Relaxed structures: Pm-3m TmIn3(100) on I41md NbP(001)

1 cell of TmIn3(100) on 2 of NbP(001), with [001] along [1-10]; the film is strained by +3.5% and +3.5% in the plane and −3.0% along its normal. The learned potential PET-MAD placed the film on the substrate, for up to three pairs of terminations. DFT then relaxed up to 6 Å on each side of the interface, with the rest of the substrate held and the rest of the film rigid, and the same atoms of each slab alone.

The strained slab of Pm-3m TmIn3(100) alone (9 In and 3 Tm atoms), relaxed in r2SCAN+rVV10:
12
Lattice="3.3343 3.3343 0 -3.3343 3.3343 0 0 0 25.6" pbc="T T F"
In 1.65 5.006 7.249
Tm 1.65 1.672 7.435
In -0.017 3.339 9.491
In 3.317 3.339 9.491
Tm 1.65 1.671 11.72
In 1.65 5.005 11.721
In -0.017 3.339 13.918
In 3.318 3.339 13.918
Tm 1.65 1.668 16.124
In 1.65 5.002 16.233
In -0.016 3.337 18.505
In 3.32 3.333 18.5

The interface (9 In, 10 Nb, 10 P and 3 Tm atoms), relaxed in r2SCAN+rVV10:
32
Lattice="3.3343 3.3343 0 -3.3343 3.3343 0 0 0 40.32" pbc="T T F"
P -1.666 4.993 7.313
P 1.668 4.993 7.313
Nb 0.003 3.326 8.196
Nb 0.003 6.66 8.196
P 0.002 1.66 10.132
P 0.002 4.994 10.132
Nb -1.666 3.328 11.098
Nb 1.668 3.328 11.098
P 0 0 12.988
P 0 3.334 12.988
Nb -1.667 1.667 13.931
Nb 1.667 1.667 13.931
P -1.667 3.336 15.828
P 1.662 3.335 15.828
Nb -0.002 1.665 16.783
Nb -0.002 5.006 16.783
P -1.671 1.671 18.674
P 1.664 1.671 18.674
Nb -0.004 0.004 19.543
Nb -0.003 3.338 19.646
In -1.672 1.675 21.651
In 1.662 1.674 21.651
Tm -0.004 3.346 23.918
In -0.005 0.011 23.971
In -1.672 1.68 26.198
In 1.662 1.68 26.198
In -0.005 0.013 28.401
Tm -0.005 3.348 28.401
In -1.673 1.684 30.659
In 1.659 1.683 30.658
Tm -0.008 3.351 32.792
In -0.008 0.015 32.985

The strained slab of Pm-3m TmIn3(100) alone (9 In and 3 Tm atoms), relaxed in r2SCAN+rVV10:
12
Lattice="3.3343 3.3343 0 -3.3343 3.3343 0 0 0 25.6" pbc="T T F"
In -1.665 1.683 7.218
In 1.669 1.685 7.218
In 0.001 0.017 9.486
Tm 0.001 3.352 9.529
In -1.666 1.685 11.719
In 1.668 1.685 11.718
In 0.002 0.018 13.919
Tm 0.002 3.353 13.919
In -1.667 1.689 16.178
In 1.665 1.688 16.176
Tm -0.001 3.356 18.31
In -0.001 0.02 18.503
